Relaxed structures from a DFT study of the etch step CHF3(g) → CF2 (near the surface, with no covalent bond to it) + F (on 1 Al) + H (on 1 N) (CHF3 breaking its C-F bond) on bare AlN(10-10)

They can include metastable forms, forms that only their symmetry keeps from distorting, and reference structures, such as a clean host or a free molecule. Many lattices were held, and may come from another functional. Learned potentials proposed many of the starting structures, and made any amorphous part.

A slab (48 Al, 1 C, 3 F, 1 H and 48 N atoms), relaxed in r2SCAN+rVV10 with the first 48 atoms held:
101
Lattice="10.556 0 0 -4.6852 8.7729 0 0 0 25" pbc="T T F"
N 8.3 0.931 6.001
N 0.482 2.393 6
N 3.22 3.856 6
N 5.958 5.318 6
N -1.861 6.78 6
N 0.877 8.242 6
Al 1.306 0.851 6.201
Al 4.044 2.313 6.201
Al 6.782 3.775 6.202
Al -1.037 5.237 6.201
Al 1.701 6.699 6.201
Al 4.439 8.161 6.201
Al 6.656 0.716 6.763
N 3.024 0.928 6.84
Al -1.162 2.178 6.763
N 5.762 2.39 6.84
Al 1.576 3.64 6.763
N -2.057 3.853 6.84
Al 4.313 5.102 6.763
N 0.681 5.315 6.84
Al -3.505 6.564 6.763
N 3.419 6.777 6.84
Al -0.767 8.026 6.763
N -4.399 8.239 6.84
N 6.92 0.221 8.64
N -0.898 1.683 8.64
N 1.84 3.146 8.64
N 4.577 4.608 8.64
N -3.241 6.07 8.64
N -0.503 7.532 8.64
Al -0.009 0.019 8.68
Al 2.728 1.482 8.68
Al 5.466 2.944 8.681
Al -2.352 4.406 8.681
Al 0.386 5.868 8.68
Al 3.124 7.33 8.68
Al 5.277 0.003 9.512
N 1.644 0.218 9.535
Al 8.015 1.465 9.512
N 4.381 1.68 9.535
Al 0.197 2.927 9.512
N 7.119 3.143 9.536
Al 2.934 4.389 9.512
N -0.699 4.605 9.535
Al 5.673 5.851 9.512
N 2.039 6.067 9.535
Al -2.146 7.314 9.512
N 4.777 7.529 9.535
Al 1.368 0.734 11.343
N 8.29 0.948 11.32
Al 4.105 2.195 11.345
N 0.472 2.412 11.321
Al 6.842 3.66 11.346
N 3.211 3.873 11.32
Al -0.976 5.123 11.344
N 5.949 5.338 11.323
Al 1.762 6.586 11.345
N -1.87 6.797 11.318
Al 4.502 8.044 11.344
N 0.864 8.26 11.323
Al 6.636 0.75 12.171
N 3.01 0.952 12.214
Al -1.183 2.214 12.17
N 5.747 2.414 12.218
Al 1.556 3.678 12.17
N -2.071 3.877 12.215
Al 4.295 5.138 12.171
N 0.668 5.34 12.215
Al -3.517 6.602 12.183
N 3.407 6.802 12.218
Al -0.792 8.057 12.182
N -4.411 8.264 12.215
N 6.934 0.2 14.009
N -0.887 1.659 14.007
N 1.853 3.123 14.006
N 4.587 4.584 14.01
N -3.225 6.055 14.012
N -0.499 7.511 14.011
Al 2.741 1.443 14.082
Al 5.479 2.91 14.095
Al -2.338 4.379 14.089
Al 0.4 5.842 14.09
Al 3.144 7.301 14.095
Al -4.669 8.761 14.083
Al 5.213 0.119 14.636
Al 7.95 1.589 14.64
Al 0.131 3.05 14.631
Al 2.867 4.513 14.64
Al 5.612 5.97 14.637
Al -2.196 7.408 14.734
N 1.65 0.208 14.865
N 4.384 1.661 14.862
N 7.124 3.131 14.857
N -0.691 4.59 14.85
N 2.046 6.056 14.857
N 4.792 7.516 14.862
F -1.958 6.975 16.653
H -2.877 8.743 17.03
C -2.443 7.93 17.627
F -1.384 8.255 18.338
F -3.298 7.255 18.366

A slab (48 Al, 1 C, 3 F, 1 H and 48 N atoms), relaxed in r2SCAN+rVV10 with the first 48 atoms held:
101
Lattice="10.556 0 0 -4.6852 8.7729 0 0 0 25" pbc="T T F"
N 8.3 0.931 6.001
N 0.482 2.393 6
N 3.22 3.856 6
N 5.958 5.318 6
N -1.861 6.78 6
N 0.877 8.242 6
Al 1.306 0.851 6.201
Al 4.044 2.313 6.201
Al 6.782 3.775 6.202
Al -1.037 5.237 6.201
Al 1.701 6.699 6.201
Al 4.439 8.161 6.201
Al 6.656 0.716 6.763
N 3.024 0.928 6.84
Al -1.162 2.178 6.763
N 5.762 2.39 6.84
Al 1.576 3.64 6.763
N -2.057 3.853 6.84
Al 4.313 5.102 6.763
N 0.681 5.315 6.84
Al -3.505 6.564 6.763
N 3.419 6.777 6.84
Al -0.767 8.026 6.763
N -4.399 8.239 6.84
N 6.92 0.221 8.64
N -0.898 1.683 8.64
N 1.84 3.146 8.64
N 4.577 4.608 8.64
N -3.241 6.07 8.64
N -0.503 7.532 8.64
Al -0.009 0.019 8.68
Al 2.728 1.482 8.68
Al 5.466 2.944 8.681
Al -2.352 4.406 8.681
Al 0.386 5.868 8.68
Al 3.124 7.33 8.68
Al 5.277 0.003 9.512
N 1.644 0.218 9.535
Al 8.015 1.465 9.512
N 4.381 1.68 9.535
Al 0.197 2.927 9.512
N 7.119 3.143 9.536
Al 2.934 4.389 9.512
N -0.699 4.605 9.535
Al 5.673 5.851 9.512
N 2.039 6.067 9.535
Al -2.146 7.314 9.512
N 4.777 7.529 9.535
Al 1.366 0.738 11.333
N 8.29 0.945 11.323
Al 4.106 2.192 11.342
N 0.471 2.413 11.322
Al 6.837 3.662 11.345
N 3.211 3.871 11.323
Al -0.977 5.124 11.343
N 5.949 5.342 11.324
Al 1.762 6.59 11.344
N -1.87 6.797 11.314
Al 4.502 8.041 11.341
N 0.859 8.262 11.325
Al 6.633 0.748 12.179
N 3.001 0.943 12.215
Al 9.367 2.219 12.168
N 5.744 2.413 12.217
Al 1.554 3.685 12.169
N 8.481 3.878 12.209
Al 4.298 5.138 12.178
N 0.669 5.345 12.209
Al -3.504 6.594 12.197
N 3.408 6.804 12.217
Al -0.795 8.042 12.2
N -4.401 8.265 12.213
N 6.931 0.199 14.019
Al 2.779 1.466 14.037
N -0.881 1.654 14.011
N 1.853 3.115 14.011
N 4.588 4.585 14.019
N -3.227 6.069 14.01
N -0.513 7.519 14.014
Al 5.845 8.739 14.034
Al 5.482 2.91 14.096
Al 8.205 4.391 14.085
Al 0.396 5.857 14.086
Al 3.142 7.298 14.097
Al 7.95 1.588 14.649
Al 0.119 3.069 14.614
Al 2.868 4.511 14.65
Al 5.208 0.106 14.659
Al 5.624 5.965 14.657
N 1.654 0.198 14.831
N 7.127 3.129 14.848
N -0.698 4.6 14.817
N 2.045 6.052 14.848
N 4.385 1.659 14.859
Al -2.14 7.297 14.921
N 4.792 7.512 14.858
H 1.522 0.415 15.83
F -2.007 7.034 16.58
C 1.633 0.075 18.002
F -3.77 7.941 18.6
F 2.723 0.173 18.707

A slab (48 Al, 1 C, 3 F, 1 H and 48 N atoms), relaxed in r2SCAN+rVV10 with the first 48 atoms held:
101
Lattice="10.556 0 0 -4.6852 8.7729 0 0 0 25" pbc="T T F"
N 8.3 0.931 6.001
N 0.482 2.393 6
N 3.22 3.856 6
N 5.958 5.318 6
N -1.861 6.78 6
N 0.877 8.242 6
Al 1.306 0.851 6.201
Al 4.044 2.313 6.201
Al 6.782 3.775 6.202
Al -1.037 5.237 6.201
Al 1.701 6.699 6.201
Al 4.439 8.161 6.201
Al 6.656 0.716 6.763
N 3.024 0.928 6.84
Al -1.162 2.178 6.763
N 5.762 2.39 6.84
Al 1.576 3.64 6.763
N -2.057 3.853 6.84
Al 4.313 5.102 6.763
N 0.681 5.315 6.84
Al -3.505 6.564 6.763
N 3.419 6.777 6.84
Al -0.767 8.026 6.763
N -4.399 8.239 6.84
N 6.92 0.221 8.64
N -0.898 1.683 8.64
N 1.84 3.146 8.64
N 4.577 4.608 8.64
N -3.241 6.07 8.64
N -0.503 7.532 8.64
Al -0.009 0.019 8.68
Al 2.728 1.482 8.68
Al 5.466 2.944 8.681
Al -2.352 4.406 8.681
Al 0.386 5.868 8.68
Al 3.124 7.33 8.68
Al 5.277 0.003 9.512
N 1.644 0.218 9.535
Al 8.015 1.465 9.512
N 4.381 1.68 9.535
Al 0.197 2.927 9.512
N 7.119 3.143 9.536
Al 2.934 4.389 9.512
N -0.699 4.605 9.535
Al 5.673 5.851 9.512
N 2.039 6.067 9.535
Al -2.146 7.314 9.512
N 4.777 7.529 9.535
Al 1.372 0.733 11.344
N 8.286 0.945 11.319
Al 4.107 2.198 11.348
N 0.477 2.413 11.319
Al 6.837 3.661 11.338
N 3.215 3.878 11.326
Al -0.974 5.127 11.337
N 5.949 5.337 11.321
Al 1.76 6.583 11.347
N -1.873 6.798 11.321
Al 4.5 8.041 11.344
N 0.86 8.258 11.326
Al 6.632 0.749 12.172
N 3.014 0.954 12.217
Al -1.177 2.205 12.16
N 5.752 2.419 12.223
Al 1.56 3.678 12.172
N -2.066 3.87 12.195
Al 4.303 5.142 12.188
N 0.662 5.339 12.223
Al -3.525 6.603 12.185
N 3.402 6.799 12.216
Al -0.795 8.057 12.188
N -4.414 8.266 12.207
N 6.925 0.199 14.008
N -0.887 1.662 13.994
N 1.855 3.129 14.009
Al -2.333 4.37 14.029
N 4.601 4.595 14.033
N -3.228 6.047 14.003
N -0.507 7.505 14.033
Al 2.743 1.447 14.091
Al 5.487 2.918 14.101
Al 0.395 5.836 14.102
Al 3.144 7.299 14.091
Al -4.676 8.758 14.079
Al 5.207 0.121 14.645
Al 7.956 1.578 14.631
Al 0.136 3.039 14.632
Al 2.875 4.514 14.645
Al 5.624 5.977 14.709
Al -2.223 7.424 14.713
N 1.644 0.213 14.849
N 4.781 7.525 14.848
N 4.391 1.669 14.86
N 7.147 3.134 14.865
N -0.708 4.576 14.865
N 2.043 6.053 14.86
H -2.451 4.612 16.546
F -2.292 6.64 16.749
F 6.326 5.599 16.756
C -2.899 5.445 17.097
F -2.844 5.352 18.401

A slab (48 Al, 1 C, 3 F, 1 H and 48 N atoms), relaxed in r2SCAN+rVV10 with the first 48 atoms held:
101
Lattice="10.556 0 0 -4.6852 8.7729 0 0 0 25" pbc="T T F"
N 8.3 0.931 6.001
N 0.482 2.393 6
N 3.22 3.856 6
N 5.958 5.318 6
N -1.861 6.78 6
N 0.877 8.242 6
Al 1.306 0.851 6.201
Al 4.044 2.313 6.201
Al 6.782 3.775 6.202
Al -1.037 5.237 6.201
Al 1.701 6.699 6.201
Al 4.439 8.161 6.201
Al 6.656 0.716 6.763
N 3.024 0.928 6.84
Al -1.162 2.178 6.763
N 5.762 2.39 6.84
Al 1.576 3.64 6.763
N -2.057 3.853 6.84
Al 4.313 5.102 6.763
N 0.681 5.315 6.84
Al -3.505 6.564 6.763
N 3.419 6.777 6.84
Al -0.767 8.026 6.763
N -4.399 8.239 6.84
N 6.92 0.221 8.64
N -0.898 1.683 8.64
N 1.84 3.146 8.64
N 4.577 4.608 8.64
N -3.241 6.07 8.64
N -0.503 7.532 8.64
Al -0.009 0.019 8.68
Al 2.728 1.482 8.68
Al 5.466 2.944 8.681
Al -2.352 4.406 8.681
Al 0.386 5.868 8.68
Al 3.124 7.33 8.68
Al 5.277 0.003 9.512
N 1.644 0.218 9.535
Al 8.015 1.465 9.512
N 4.381 1.68 9.535
Al 0.197 2.927 9.512
N 7.119 3.143 9.536
Al 2.934 4.389 9.512
N -0.699 4.605 9.535
Al 5.673 5.851 9.512
N 2.039 6.067 9.535
Al -2.146 7.314 9.512
N 4.777 7.529 9.535
Al 1.362 0.737 11.338
N 8.296 0.954 11.326
Al 4.105 2.202 11.339
N 0.473 2.412 11.32
Al 6.842 3.657 11.347
N 3.205 3.873 11.323
Al -0.976 5.117 11.345
N 5.942 5.333 11.324
Al 1.767 6.582 11.344
N -1.873 6.795 11.319
Al 4.502 8.048 11.347
N 0.872 8.261 11.318
Al 6.641 0.753 12.172
N 3.013 0.946 12.198
Al -1.172 2.218 12.191
N 5.743 2.414 12.222
Al 1.55 3.676 12.186
N 8.483 3.875 12.214
Al 4.287 5.134 12.181
N 0.667 5.342 12.208
Al 7.028 6.598 12.171
N 3.409 6.803 12.218
Al -0.781 8.055 12.161
N -4.409 8.268 12.223
N 6.934 0.203 14.01
Al 2.747 1.447 14.036
N -0.874 1.672 14.032
N 1.844 3.12 14.009
N 4.579 4.581 14.025
N 7.32 6.047 14.006
N -0.488 7.513 13.995
Al 5.477 2.911 14.1
Al -2.331 4.374 14.087
Al 0.402 5.833 14.08
Al 3.139 7.297 14.093
Al -4.674 8.767 14.1
Al 5.215 0.12 14.633
Al 7.956 1.59 14.644
Al 5.603 5.97 14.644
Al -2.201 7.421 14.63
Al 0.142 3.052 14.738
Al 2.858 4.501 14.676
N -0.699 4.607 14.845
N 1.673 0.203 14.866
N 4.373 1.657 14.865
N 7.124 3.129 14.857
N 2.042 6.056 14.852
N 4.786 7.518 14.861
H 2.368 1.52 16.583
F 0.636 2.589 16.67
F 2.607 3.524 16.941
C 1.949 2.36 17.145
F 1.832 2.171 18.436

A slab (48 Al, 1 C, 3 F, 1 H and 48 N atoms), relaxed in r2SCAN+rVV10 with the first 48 atoms held:
101
Lattice="10.556 0 0 -4.6852 8.7729 0 0 0 25" pbc="T T F"
N 8.3 0.931 6.001
N 0.482 2.393 6
N 3.22 3.856 6
N 5.958 5.318 6
N -1.861 6.78 6
N 0.877 8.242 6
Al 1.306 0.851 6.201
Al 4.044 2.313 6.201
Al 6.782 3.775 6.202
Al -1.037 5.237 6.201
Al 1.701 6.699 6.201
Al 4.439 8.161 6.201
Al 6.656 0.716 6.763
N 3.024 0.928 6.84
Al -1.162 2.178 6.763
N 5.762 2.39 6.84
Al 1.576 3.64 6.763
N -2.057 3.853 6.84
Al 4.313 5.102 6.763
N 0.681 5.315 6.84
Al -3.505 6.564 6.763
N 3.419 6.777 6.84
Al -0.767 8.026 6.763
N -4.399 8.239 6.84
N 6.92 0.221 8.64
N -0.898 1.683 8.64
N 1.84 3.146 8.64
N 4.577 4.608 8.64
N -3.241 6.07 8.64
N -0.503 7.532 8.64
Al -0.009 0.019 8.68
Al 2.728 1.482 8.68
Al 5.466 2.944 8.681
Al -2.352 4.406 8.681
Al 0.386 5.868 8.68
Al 3.124 7.33 8.68
Al 5.277 0.003 9.512
N 1.644 0.218 9.535
Al 8.015 1.465 9.512
N 4.381 1.68 9.535
Al 0.197 2.927 9.512
N 7.119 3.143 9.536
Al 2.934 4.389 9.512
N -0.699 4.605 9.535
Al 5.673 5.851 9.512
N 2.039 6.067 9.535
Al -2.146 7.314 9.512
N 4.777 7.529 9.535
Al 1.367 0.734 11.342
N 8.288 0.948 11.324
Al 4.106 2.196 11.343
N 0.471 2.411 11.32
Al 6.842 3.658 11.347
N 3.211 3.874 11.32
Al -0.977 5.123 11.344
N 5.95 5.337 11.324
Al 1.762 6.586 11.344
N -1.871 6.798 11.319
Al 4.502 8.045 11.346
N 0.867 8.26 11.32
Al 6.632 0.747 12.18
N 3.01 0.953 12.208
Al 9.373 2.213 12.172
N 5.747 2.413 12.221
Al 1.555 3.677 12.167
N -2.071 3.877 12.218
Al 4.295 5.138 12.172
N 0.668 5.339 12.211
Al -3.519 6.601 12.18
N 3.406 6.802 12.218
Al -0.786 8.06 12.179
N -4.41 8.264 12.22
N 6.927 0.199 14.022
N -0.886 1.66 14.01
N 1.851 3.123 14.002
N 4.588 4.584 14.011
N -3.227 6.05 14.021
N -0.496 7.516 13.998
Al 2.746 1.447 14.069
Al 5.474 2.904 14.097
Al 8.219 4.374 14.094
Al 0.398 5.843 14.082
Al 3.141 7.301 14.094
Al -4.666 8.762 14.095
Al 7.951 1.586 14.643
Al 0.133 3.051 14.634
Al 2.866 4.513 14.634
Al 5.607 5.971 14.643
Al 5.216 0.106 14.684
Al -2.199 7.419 14.689
N 1.662 0.21 14.867
N 4.377 1.66 14.868
N 7.123 3.127 14.861
N -0.69 4.592 14.853
N 2.043 6.054 14.854
N 4.788 7.517 14.86
F -1.584 7.158 16.775
F 0.343 8.196 16.813
H 3.252 0.408 16.889
C -0.949 8.28 17.277
F -0.915 8.163 18.58
